Relaxed structures from a DFT study of these cases:
- MoOCl4 adsorbed on AlN(0001), with NH2 on three in four of the top Al atoms and NH3 on the rest
- the reaction N-H* + MoOCl4 → N-MoOCl3* + HCl on AlN(0001), with NH2 on three in four of the top Al atoms and NH3 on the rest
- the reaction N-H* + MoOCl4 → N-MoCl4(OH)* on AlN(0001), with NH2 on three in four of the top Al atoms and NH3 on the rest

They can include metastable forms and reference structures, such as a clean host or a free molecule. Learned potentials proposed many of the starting structures, and made any amorphous part.

A slab (Al48Cl4H36MoN60O), relaxed in r2SCAN+rVV10 with the first 57 atoms held:
150
Lattice="10.7517 0 0 -5.3759 9.3113 0 0 0 30" pbc="T T F"
H 1.787 0.009 6
H -0.886 1.552 6
H 1.786 3.095 6
H 7.163 3.113 6
H 4.49 4.656 6
H 1.787 6.216 6
H 7.163 6.199 6
H -0.885 7.759 6
H 1.787 9.303 6
N 7.169 0.002 7.022
N 4.48 1.552 7.023
N 9.854 1.552 7.022
N 1.793 3.106 7.022
N 7.169 3.103 7.022
N -0.896 4.656 7.023
N 4.478 4.656 7.022
N -3.583 6.209 7.023
N 1.793 6.206 7.022
N -0.897 7.76 7.023
N 4.48 7.759 7.023
N -3.583 9.31 7.023
Al 3.621 0.063 7.587
Al 0.896 1.552 7.617
Al 6.199 1.552 7.587
Al 3.62 3.04 7.587
Al -1.755 3.167 7.587
Al 0.823 4.656 7.587
Al 6.272 4.656 7.617
Al -1.755 6.144 7.587
Al 3.62 6.271 7.587
Al 0.896 7.76 7.617
Al 6.199 7.759 7.587
Al 3.621 9.248 7.587
N 3.584 0 9.482
N 8.96 0 9.482
N 0.896 1.552 9.482
N 6.272 1.552 9.482
N -1.792 3.104 9.482
N 3.584 3.104 9.482
N 0.896 4.656 9.482
N 6.272 4.656 9.482
N -1.792 6.208 9.482
N 3.584 6.208 9.482
N -4.48 7.759 9.482
N 0.896 7.759 9.482
Al 1.792 0 10.07
Al 7.168 0 10.07
Al -0.896 1.552 10.07
Al 4.48 1.552 10.07
Al 1.792 3.104 10.07
Al 7.168 3.104 10.07
Al -0.896 4.656 10.07
Al 4.48 4.656 10.07
Al -3.584 6.208 10.07
Al 1.792 6.208 10.07
Al -0.896 7.759 10.07
Al 4.48 7.759 10.07
N 1.79 0.007 11.946
N 7.163 6.203 11.947
N -0.89 7.758 11.945
N 7.166 -0.001 11.952
N -0.892 1.55 11.952
N 4.479 1.553 11.958
N 1.787 3.103 11.95
N 7.168 3.108 11.952
N -0.896 4.655 11.958
N 4.484 4.651 11.951
N 1.795 6.211 11.951
N 4.48 7.759 11.956
Al 8.958 0.002 12.564
Al 0.896 1.555 12.582
Al 6.276 1.556 12.564
Al 3.576 3.107 12.568
Al 8.959 3.098 12.569
Al 0.9 4.66 12.565
Al 6.271 4.654 12.585
Al -1.797 6.212 12.556
Al 3.588 6.199 12.565
Al -4.474 7.763 12.554
Al 0.897 7.759 12.575
Al -1.794 9.304 12.555
N 0.898 4.673 14.449
N -1.801 6.215 14.431
N 3.601 6.194 14.447
N -4.471 7.769 14.429
N -1.792 9.297 14.433
N 0.895 1.556 14.46
N 6.273 1.56 14.45
N -1.786 3.097 14.454
N 3.565 3.099 14.452
N 6.271 4.652 14.464
N 0.9 7.761 14.451
N 3.58 9.307 14.451
Al 4.474 1.544 14.973
Al -0.901 4.666 14.979
Al 4.49 7.756 14.98
Al 1.797 0.005 15.063
Al 7.161 0.004 15.062
Al -0.892 1.543 15.089
Al 1.768 3.113 15.087
Al 7.175 3.109 15.092
Al 4.485 4.634 15.093
Al 1.812 6.223 15.07
Al 7.161 6.214 15.064
Al -0.892 7.751 15.065
N 1.849 0.145 16.918
N 7.106 0.082 16.912
N 9.865 1.405 16.934
N 4.373 1.5 16.902
N 1.594 3.191 16.924
N 7.257 3.177 16.937
N 4.511 4.446 16.932
N -0.985 4.759 16.905
N 7.013 6.231 16.91
N 1.935 6.348 16.901
N -0.794 7.663 16.924
N 4.593 7.739 16.912
H 3.442 1.091 17.151
H -1.89 4.382 17.214
H -0.912 5.755 17.191
H 5.431 7.157 17.159
H 0.04 8.166 17.226
H 1.017 0.63 17.252
H 5.082 0.903 17.323
H 4.476 2.457 17.261
H -0.238 4.219 17.34
H 7.047 5.282 17.271
H 3.736 7.351 17.311
H 4.735 8.692 17.255
H 6.988 0.942 17.428
H 9.064 1.004 17.407
H 1.651 4.081 17.401
H 3.64 4.202 17.384
H 2.594 5.784 17.418
H -0.453 2.116 17.507
H 7.915 2.628 17.468
H 6.422 3.368 17.477
H 5.015 5.093 17.523
H 1.126 6.501 17.486
H -3.055 6.727 17.467
H -1.544 8.07 17.468
H -3.443 8.637 17.506
H 2.055 8.654 17.523
H 1.88 2.457 17.558
Cl 0.64 5.132 19.941
Cl 4.451 0.03 19.979
Cl -2.272 6.445 20.019
Cl 1.964 8.019 20.022
Mo -0.159 7.229 20.568
O -0.153 7.212 22.214

A slab (Al48Cl3H35MoN60O), relaxed in r2SCAN+rVV10 with the first 57 atoms held:
148
Lattice="10.7517 0 0 -5.3759 9.3113 0 0 0 30" pbc="T T F"
H 1.787 0.009 6
H -0.886 1.552 6
H 1.786 3.095 6
H 7.163 3.113 6
H 4.49 4.656 6
H 1.787 6.216 6
H 7.163 6.199 6
H -0.885 7.759 6
H 1.787 9.303 6
N 7.169 0.002 7.022
N 4.48 1.552 7.023
N 9.854 1.552 7.022
N 1.793 3.106 7.022
N 7.169 3.103 7.022
N -0.896 4.656 7.023
N 4.478 4.656 7.022
N -3.583 6.209 7.023
N 1.793 6.206 7.022
N -0.897 7.76 7.023
N 4.48 7.759 7.023
N -3.583 9.31 7.023
Al 3.621 0.063 7.587
Al 0.896 1.552 7.617
Al 6.199 1.552 7.587
Al 3.62 3.04 7.587
Al -1.755 3.167 7.587
Al 0.823 4.656 7.587
Al 6.272 4.656 7.617
Al -1.755 6.144 7.587
Al 3.62 6.271 7.587
Al 0.896 7.76 7.617
Al 6.199 7.759 7.587
Al 3.621 9.248 7.587
N 3.584 0 9.482
N 8.96 0 9.482
N 0.896 1.552 9.482
N 6.272 1.552 9.482
N -1.792 3.104 9.482
N 3.584 3.104 9.482
N 0.896 4.656 9.482
N 6.272 4.656 9.482
N -1.792 6.208 9.482
N 3.584 6.208 9.482
N -4.48 7.759 9.482
N 0.896 7.759 9.482
Al 1.792 0 10.07
Al 7.168 0 10.07
Al -0.896 1.552 10.07
Al 4.48 1.552 10.07
Al 1.792 3.104 10.07
Al 7.168 3.104 10.07
Al -0.896 4.656 10.07
Al 4.48 4.656 10.07
Al -3.584 6.208 10.07
Al 1.792 6.208 10.07
Al -0.896 7.759 10.07
Al 4.48 7.759 10.07
N -0.886 1.554 11.947
N 7.165 3.11 11.939
N 4.482 4.654 11.948
N 1.788 9.305 11.942
N 1.792 0.003 11.951
N 4.478 1.544 11.96
N 1.79 3.098 11.964
N -0.896 4.66 11.95
N 1.79 6.211 11.95
N 7.162 6.213 11.953
N -0.897 7.762 11.957
N 4.486 7.756 11.958
Al 8.957 0.003 12.545
Al 8.956 3.104 12.549
Al 0.899 1.537 12.586
Al 6.281 1.552 12.551
Al 3.593 3.103 12.558
Al 0.895 4.662 12.559
Al 6.273 4.659 12.57
Al -1.799 6.211 12.567
Al 3.582 6.203 12.567
Al -4.471 7.771 12.584
Al 0.894 7.759 12.582
Al -1.803 9.305 12.587
N 8.958 0.01 14.408
N 6.287 1.556 14.423
N 3.596 3.099 14.446
N 8.949 3.109 14.417
N 6.27 4.66 14.438
N -1.805 6.2 14.442
N 3.584 6.204 14.449
N 0.906 1.537 14.48
N 0.893 4.655 14.45
N -4.473 7.793 14.481
N 0.895 7.757 14.456
N -1.811 9.309 14.486
Al 4.504 1.548 14.987
Al 1.79 3.106 14.985
Al -0.905 4.648 14.994
Al 4.468 7.776 14.978
Al 9.841 1.566 15.05
Al 7.162 3.115 15.058
Al 4.491 4.666 15.07
Al 1.793 6.216 15.105
Al 7.149 6.208 15.079
Al -0.893 7.738 15.084
Al 1.801 9.31 15.052
Al 1.79 0.008 15.18
N 7.083 0.083 16.904
N 4.647 1.343 16.898
N 9.775 1.613 16.854
N 2.027 3.091 16.884
N 7.198 3.263 16.901
N 4.312 4.589 16.923
N -1.013 4.702 16.931
N 1.863 6.28 16.939
N 6.949 6.336 16.884
N -0.85 7.585 16.904
N 4.326 7.838 16.886
N 1.735 0.096 17.146
H 5.623 0.9 17.053
H 2.827 3.752 17.101
H 3.992 0.631 17.223
H 2.339 2.157 17.152
H -1.931 4.272 17.165
H -0.975 5.704 17.203
H -3.72 7.277 17.247
H 3.433 7.386 17.162
H 4.305 8.804 17.23
H 7.877 0.575 17.305
H 4.892 3.868 17.331
H 6.646 4.006 17.303
H 1.712 8.479 17.343
H 9.158 2.228 17.36
H 4.619 5.42 17.414
H 1.003 6.474 17.435
H 5.097 7.365 17.359
H -1.717 7.534 17.423
H -0.208 1.401 17.467
H 7.141 2.469 17.524
H -0.326 4.193 17.474
H 2.407 5.615 17.47
H -0.218 8.124 17.479
H 4.549 2.091 17.573
H 1.279 3.248 17.555
H 7.342 5.75 17.605
Mo 1.811 0.217 18.91
O 3.214 1.125 19.254
Cl 0.588 2.243 19.53
Cl -2.557 7.536 19.654
Cl 5.202 8.536 19.822

A slab (Al48H36N60), relaxed in r2SCAN+rVV10 with the first 57 atoms held:
144
Lattice="10.7517 0 0 -5.3759 9.3113 0 0 0 30" pbc="T T F"
H 1.787 0.009 6
H -0.886 1.552 6
H 1.786 3.095 6
H 7.163 3.113 6
H 4.49 4.656 6
H 1.787 6.216 6
H 7.163 6.199 6
H -0.885 7.759 6
H 1.787 9.303 6
N 7.169 0.002 7.022
N 4.48 1.552 7.023
N 9.854 1.552 7.022
N 1.793 3.106 7.022
N 7.169 3.103 7.022
N -0.896 4.656 7.023
N 4.478 4.656 7.022
N -3.583 6.209 7.023
N 1.793 6.206 7.022
N -0.897 7.76 7.023
N 4.48 7.759 7.023
N -3.583 9.31 7.023
Al 3.621 0.063 7.587
Al 0.896 1.552 7.617
Al 6.199 1.552 7.587
Al 3.62 3.04 7.587
Al -1.755 3.167 7.587
Al 0.823 4.656 7.587
Al 6.272 4.656 7.617
Al -1.755 6.144 7.587
Al 3.62 6.271 7.587
Al 0.896 7.76 7.617
Al 6.199 7.759 7.587
Al 3.621 9.248 7.587
N 3.584 0 9.482
N 8.96 0 9.482
N 0.896 1.552 9.482
N 6.272 1.552 9.482
N -1.792 3.104 9.482
N 3.584 3.104 9.482
N 0.896 4.656 9.482
N 6.272 4.656 9.482
N -1.792 6.208 9.482
N 3.584 6.208 9.482
N -4.48 7.759 9.482
N 0.896 7.759 9.482
Al 1.792 0 10.07
Al 7.168 0 10.07
Al -0.896 1.552 10.07
Al 4.48 1.552 10.07
Al 1.792 3.104 10.07
Al 7.168 3.104 10.07
Al -0.896 4.656 10.07
Al 4.48 4.656 10.07
Al -3.584 6.208 10.07
Al 1.792 6.208 10.07
Al -0.896 7.759 10.07
Al 4.48 7.759 10.07
N 1.79 0.003 11.946
N 1.791 3.098 11.946
N 4.489 4.656 11.948
N -0.897 7.757 11.948
N 1.79 9.308 11.945
N -0.895 1.558 11.952
N 4.481 1.552 11.958
N 7.167 3.108 11.956
N -0.9 4.655 11.954
N 1.787 6.208 11.954
N 7.168 6.202 11.956
N 4.484 7.764 11.952
Al 3.59 6.205 12.543
Al 8.957 0.008 12.555
Al 0.896 1.551 12.575
Al 6.281 1.552 12.564
Al -1.795 3.108 12.584
Al 3.582 3.112 12.562
Al 0.889 4.643 12.56
Al 6.274 4.655 12.596
Al -1.791 6.205 12.582
Al -4.47 7.76 12.563
Al 0.888 7.764 12.562
Al -1.797 9.307 12.559
N 8.958 0.005 14.436
N 0.897 1.546 14.447
N 6.281 1.539 14.447
N 3.583 3.116 14.44
N 0.895 4.643 14.438
N 3.585 6.214 14.42
N -4.474 7.764 14.445
N 0.89 7.76 14.44
N -1.794 9.31 14.439
N 8.955 3.107 14.471
N 6.272 4.655 14.483
N -1.788 6.214 14.466
Al 1.787 6.199 14.95
Al 4.477 1.559 14.961
Al 4.481 7.762 14.959
Al 1.8 0.009 15.077
Al -0.89 1.555 15.059
Al 1.79 3.099 15.085
Al 7.161 3.099 15.103
Al -0.894 4.66 15.098
Al 4.474 4.662 15.103
Al -3.583 6.209 15.09
Al -0.893 7.769 15.074
Al 1.8 9.298 15.069
N 1.877 0.031 16.913
N -0.833 1.444 16.927
N 4.523 1.595 16.89
N 6.975 3.037 16.943
N 1.883 3.08 16.933
N 4.301 4.81 16.935
N 1.816 6.168 16.876
N 7.019 6.316 16.939
N 4.553 7.825 16.903
N -0.831 7.949 16.936
N 1.919 9.12 16.916
N -0.757 4.775 16.955
H 5.379 2.142 17.132
H 2.701 5.672 17.147
H 4.568 0.616 17.216
H 0.969 5.667 17.204
H 1.833 7.152 17.187
H 5.364 7.265 17.206
H 4.648 8.826 17.162
H -0.015 1.947 17.256
H 1.797 2.136 17.298
H 3.697 2.064 17.264
H -1.338 5.505 17.346
H -3.521 7.254 17.274
H 8.081 0.255 17.369
H 9.139 1.923 17.361
H 3.839 4.05 17.417
H 5.122 5.112 17.442
H -1.648 7.55 17.382
H -0.047 7.527 17.41
H 3.732 7.47 17.372
H -2.657 9.201 17.446
H 1.105 0.215 17.533
H 7.377 2.327 17.534
H 1.27 3.685 17.462
H -0.995 3.927 17.453
H 6.85 3.876 17.486
H -3.258 5.653 17.535
H 1.101 9.29 17.484

A slab (Al48Cl4H36MoN60O), relaxed in r2SCAN+rVV10 with the first 57 atoms held:
150
Lattice="10.7517 0 0 -5.3759 9.3113 0 0 0 30" pbc="T T F"
H 1.787 0.009 6
H -0.886 1.552 6
H 1.786 3.095 6
H 7.163 3.113 6
H 4.49 4.656 6
H 1.787 6.216 6
H 7.163 6.199 6
H -0.885 7.759 6
H 1.787 9.303 6
N 7.169 0.002 7.022
N 4.48 1.552 7.023
N 9.854 1.552 7.022
N 1.793 3.106 7.022
N 7.169 3.103 7.022
N -0.896 4.656 7.023
N 4.478 4.656 7.022
N -3.583 6.209 7.023
N 1.793 6.206 7.022
N -0.897 7.76 7.023
N 4.48 7.759 7.023
N -3.583 9.31 7.023
Al 3.621 0.063 7.587
Al 0.896 1.552 7.617
Al 6.199 1.552 7.587
Al 3.62 3.04 7.587
Al -1.755 3.167 7.587
Al 0.823 4.656 7.587
Al 6.272 4.656 7.617
Al -1.755 6.144 7.587
Al 3.62 6.271 7.587
Al 0.896 7.76 7.617
Al 6.199 7.759 7.587
Al 3.621 9.248 7.587
N 3.584 0 9.482
N 8.96 0 9.482
N 0.896 1.552 9.482
N 6.272 1.552 9.482
N -1.792 3.104 9.482
N 3.584 3.104 9.482
N 0.896 4.656 9.482
N 6.272 4.656 9.482
N -1.792 6.208 9.482
N 3.584 6.208 9.482
N -4.48 7.759 9.482
N 0.896 7.759 9.482
Al 1.792 0 10.07
Al 7.168 0 10.07
Al -0.896 1.552 10.07
Al 4.48 1.552 10.07
Al 1.792 3.104 10.07
Al 7.168 3.104 10.07
Al -0.896 4.656 10.07
Al 4.48 4.656 10.07
Al -3.584 6.208 10.07
Al 1.792 6.208 10.07
Al -0.896 7.759 10.07
Al 4.48 7.759 10.07
N 7.17 3.107 11.946
N 7.168 6.203 11.948
N -0.896 7.759 11.944
N 4.48 7.755 11.943
N 1.784 9.31 11.937
N 1.789 0.01 11.962
N -0.886 1.551 11.954
N 4.477 1.562 11.961
N 1.791 3.107 11.952
N 4.484 4.645 11.954
N -0.89 4.655 11.966
N 1.783 6.203 11.952
Al 3.582 6.198 12.545
Al 6.272 7.754 12.549
Al 3.574 9.307 12.544
Al 3.593 0 12.553
Al 0.902 1.574 12.588
Al 6.278 1.556 12.559
Al 3.568 3.11 12.593
Al 8.958 3.099 12.564
Al 0.904 4.647 12.591
Al 6.276 4.653 12.582
Al -1.793 6.211 12.568
Al 0.893 7.762 12.567
N 3.594 0.001 14.435
N 6.273 1.561 14.434
N 8.965 3.087 14.442
N 3.582 6.2 14.407
N -4.481 7.761 14.434
N 0.886 7.765 14.431
N 3.562 9.291 14.407
N 0.917 1.585 14.484
N 3.552 3.109 14.499
N 0.906 4.638 14.5
N 6.283 4.656 14.456
N -1.791 6.208 14.45
Al 1.791 0.004 14.961
Al 9.849 1.513 15.041
Al 4.487 1.557 14.987
Al -0.902 4.643 15.002
Al 1.8 6.231 15.044
Al 4.467 7.749 14.969
Al 7.153 0.001 15.073
Al 7.175 3.103 15.08
Al 4.488 4.68 15.071
Al -3.581 6.207 15.092
Al -0.889 7.749 15.076
Al 1.783 3.119 15.223
N 9.95 1.233 16.825
N 7.003 0.067 16.896
N 4.533 1.684 16.916
N 7.07 3.078 16.93
N -1.004 4.673 16.921
N 4.56 4.85 16.875
N -3.502 6.165 16.937
N 1.888 6.424 16.856
N 4.402 7.736 16.891
N -0.98 7.882 16.93
N -3.421 9.286 16.866
H 5.445 2.165 17.125
H 3.46 7.34 17.123
H -2.511 8.804 17.097
H -1.902 5.151 17.151
H 4.504 8.717 17.204
H 1.971 0.9 17.298
H 3.821 2.278 17.344
N 1.673 3.067 17.292
H 1.108 6.92 17.263
H 5.086 7.115 17.311
H -0.144 8.371 17.258
H 4.544 0.805 17.428
H 6.966 0.941 17.396
H 9.101 1.141 17.365
H -0.152 1.729 17.413
H 7.821 2.625 17.438
H -1.051 3.761 17.389
H 7.012 3.997 17.351
H -0.239 5.151 17.402
H 3.78 5.192 17.412
H 6.406 5.791 17.364
H -4.161 8.814 17.369
H 4.994 4.152 17.46
H 2.001 5.622 17.46
H -3.124 6.88 17.537
H -1.121 7.095 17.547
H 2.019 8.68 17.51
O 1.063 5.017 19.041
Mo 1.561 3.172 19.066
Cl -0.818 2.792 19.429
Cl 3.852 3.362 19.502
Cl 1.712 0.913 19.728
H 0.944 5.238 19.988
Cl 1.456 3.742 21.509
